Relaxed surfaces of Zr2Co17 (P63/mmc)

Miller indices refer to the conventional cell with roughly a = 8.1 Å, c = 8.0 Å. A slab's termination, or an adsorbate's site, needn't be the most stable one. Unless it was free, the lattice is the bulk crystal's, which may come from another functional.

A (0001) slab (68 Co and 8 Zr atoms, net moment 111.8 μB), relaxed in r2SCAN with the first 29 atoms held:
76
Lattice="8.1347 0 0 -4.0673 7.0448 0 0 0 29.8115" pbc="T T F"
Co 0 4.697 12.657
Co 2.009 1.16 13.332
Co 6.125 1.16 13.332
Co 4.067 4.725 13.332
Co 4.067 0 13.49
Co -2.034 3.522 13.49
Co 2.034 3.522 13.49
Co 0 2.32 13.649
Co -2.058 5.885 13.649
Co 2.058 5.885 13.649
Co 4.067 2.348 14.324
Zr 0 0 15.487
Co 2.823 0.258 15.487
Co 5.312 0.258 15.487
Co 1.635 2.316 15.487
Co 6.5 2.316 15.487
Co 2.879 4.471 15.487
Co 5.255 4.471 15.487
Zr 0 4.697 15.487
Co 4.067 2.348 16.65
Co 0 2.32 17.326
Co -2.058 5.885 17.326
Co 2.058 5.885 17.326
Co 4.067 0 17.484
Co -2.034 3.522 17.484
Co 2.034 3.522 17.484
Co 2.009 1.16 17.642
Co 6.125 1.16 17.642
Co 4.067 4.725 17.642
Co 2.774 0.173 7.527
Co 5.36 0.173 7.527
Co 1.537 2.316 7.527
Co 6.597 2.316 7.527
Co 2.83 4.556 7.527
Co 5.304 4.556 7.527
Zr 0 4.697 7.677
Zr 0 0 7.932
Co 4.067 2.348 8.371
Co 0 2.337 9.359
Co -2.043 5.876 9.359
Co 2.043 5.876 9.359
Co 4.067 0.04 9.453
Co 2.069 3.502 9.453
Co 6.066 3.502 9.453
Co 2.048 1.182 9.616
Co 6.087 1.182 9.616
Co 4.067 4.68 9.616
Co 0 4.697 10.314
Zr 0 0 11.513
Zr 4.067 2.348 11.47
Co -1.187 2.587 11.502
Co 1.187 2.587 11.502
Co -2.42 4.723 11.502
Co 2.42 4.723 11.502
Co -1.233 6.779 11.502
Co 1.233 6.779 11.502
Co 0 4.697 18.371
Zr 0 0 19.3
Zr 4.067 2.348 19.438
Co -1.171 2.636 19.497
Co 1.171 2.636 19.497
Co -2.37 4.713 19.497
Co 2.37 4.713 19.497
Co -1.199 6.741 19.497
Co 1.199 6.741 19.497
Co 0 4.697 20.787
Co 2.12 1.224 21.159
Co 6.015 1.224 21.159
Co 4.067 4.597 21.159
Co 0 2.197 21.529
Co -2.165 5.946 21.529
Co 2.165 5.946 21.529
Co -2.011 3.536 21.608
Co 2.011 3.536 21.608
Co 0 7.018 21.608
Co 4.067 2.348 22.09

A (10-10) slab (68 Co and 8 Zr atoms, net moment 110.8 μB), relaxed in r2SCAN with the first 25 atoms held:
76
Lattice="7.9872 0 0 0 8.1347 0 0 0 28.1877" pbc="T T F"
Co 1.997 1.188 12.229
Co 1.997 6.947 12.229
Co 4.152 0 12.483
Co 7.829 0 12.483
Co 5.99 1.635 12.487
Zr 1.997 4.067 12.455
Co 4.827 4.067 12.455
Co 7.153 4.067 12.455
Co 5.99 6.5 12.487
Co 0.158 2.009 13.643
Co 3.835 2.009 13.643
Co 0.158 6.125 13.643
Co 3.835 6.125 13.643
Co 5.99 2.823 14.545
Co 5.99 5.312 14.545
Zr 1.997 0 14.803
Zr 5.99 0 14.803
Co 0 4.067 14.803
Co 3.994 4.067 14.803
Co 1.997 2.823 15.061
Co 1.997 5.312 15.061
Co 4.152 2.009 15.963
Co 7.829 2.009 15.963
Co 4.152 6.125 15.963
Co 7.829 6.125 15.963
Co 4.004 0 7.765
Co 7.977 0 7.765
Co 5.99 1.283 7.777
Co 5.99 6.851 7.777
Co 1.997 1.191 8.091
Zr 1.997 4.067 8.112
Zr 5.99 4.067 8.058
Co 1.997 6.943 8.091
Co 4.074 2.072 8.829
Co 7.907 2.072 8.829
Co 4.074 6.062 8.829
Co 7.907 6.062 8.829
Co 0.811 0 10.109
Co 3.182 0 10.109
Zr 5.99 0 10.091
Co 1.997 2.369 10.111
Co 0.165 4.067 10.078
Co 3.829 4.067 10.078
Co 1.997 5.766 10.111
Co 5.99 2.866 10.328
Co 5.99 5.268 10.328
Co 4.003 2.042 11.274
Co 7.978 2.042 11.274
Co 4.003 6.093 11.274
Co 7.978 6.093 11.274
Co 0.179 0 17.052
Co 3.814 0 17.052
Co 1.997 1.735 17.102
Co 0.824 4.067 17.149
Co 3.169 4.067 17.149
Co 1.997 6.399 17.102
Zr 5.99 4.067 17.204
Co 5.99 1.184 17.358
Co 5.99 6.95 17.358
Co 4.018 2.077 18.342
Co 7.963 2.077 18.342
Co 4.018 6.058 18.342
Co 7.963 6.058 18.342
Zr 1.997 0 19.193
Co 1.997 2.941 19.29
Co 1.997 5.194 19.29
Co 4.815 0 19.4
Co 7.166 0 19.4
Co 4.396 4.067 19.61
Co 7.585 4.067 19.61
Co 5.99 2.161 19.711
Co 5.99 5.973 19.711
Co 0.429 1.787 20.554
Co 3.565 1.787 20.554
Co 0.429 6.347 20.554
Co 3.565 6.347 20.554

A (10-11) slab (68 Co and 8 Zr atoms, net moment 112.4 μB), relaxed in r2SCAN with the first 30 atoms held:
76
Lattice="8.1347 0 0 4.0673 10.6501 0 0 0 25.1265" pbc="T T F"
Co 5.702 10.616 10.558
Co 10.567 10.616 10.558
Co 8.135 7.406 10.939
Co 2.009 2.346 11.116
Co 6.125 2.346 11.116
Co 2.823 4.663 11.269
Co 5.312 4.663 11.269
Co 4.067 0.816 11.351
Zr 8.135 4.493 11.463
Co 8.135 1.342 11.777
Co 6.125 6.876 12.018
Co 10.144 6.876 12.018
Co 6.947 9.19 12.174
Co 9.323 9.19 12.174
Zr 4.067 9.041 12.343
Co 2.034 0.665 12.783
Co 6.101 0.665 12.783
Co 4.067 5.99 12.783
Zr 4.067 2.939 13.224
Co 1.188 2.79 13.393
Co 6.947 2.79 13.393
Co 2.009 5.104 13.549
Co 6.125 5.104 13.549
Co 8.135 10.639 13.79
Zr 8.135 7.488 14.104
Co 8.135 0.514 14.215
Co 2.823 7.317 14.298
Co 5.312 7.317 14.298
Co 6.125 9.634 14.45
Co 10.144 9.634 14.45
Co 6.118 5.347 7.505
Co 10.152 5.347 7.505
Co 8.135 10.425 7.482
Co 2.924 7.382 8.2
Co 5.211 7.382 8.2
Zr 8.135 7.559 8.152
Co 6.087 9.807 8.303
Co 10.182 9.807 8.303
Co 8.135 4.679 8.522
Co 4.067 5.129 8.903
Co 2.866 1.28 9.018
Co 5.269 1.28 9.018
Zr 8.135 1.723 9.12
Co 2.032 3.591 9.101
Co 6.102 3.591 9.101
Co 4.067 9.248 9.356
Co 6.457 5.99 9.7
Co 9.812 5.99 9.7
Co 8.135 9.723 9.796
Co 4.067 2.985 10.121
Co 6.091 8.306 10.136
Co 10.178 8.306 10.136
Co 4.067 6.859 10.476
Co 8.135 4.627 14.665
Co 2.385 1.38 15.006
Co 5.75 1.38 15.006
Co 4.067 5.101 15.101
Co 2.063 3.688 15.439
Co 6.072 3.688 15.439
Co 4.067 8.992 15.435
Co 8.135 2.286 15.802
Co 6.369 6.01 15.941
Co 9.901 6.01 15.941
Co 4.067 2.646 16.253
Co 6.081 8.344 16.432
Co 10.188 8.344 16.432
Zr 8.135 10.299 16.407
Co 1.167 0.095 16.484
Co 6.968 0.095 16.484
Co 4.067 6.827 16.589
Co 8.135 7.281 16.782
Co 2.01 2.191 17.214
Co 6.125 2.191 17.214
Zr 8.135 4.496 17.316
Co 2.913 4.573 17.373
Co 5.222 4.573 17.373
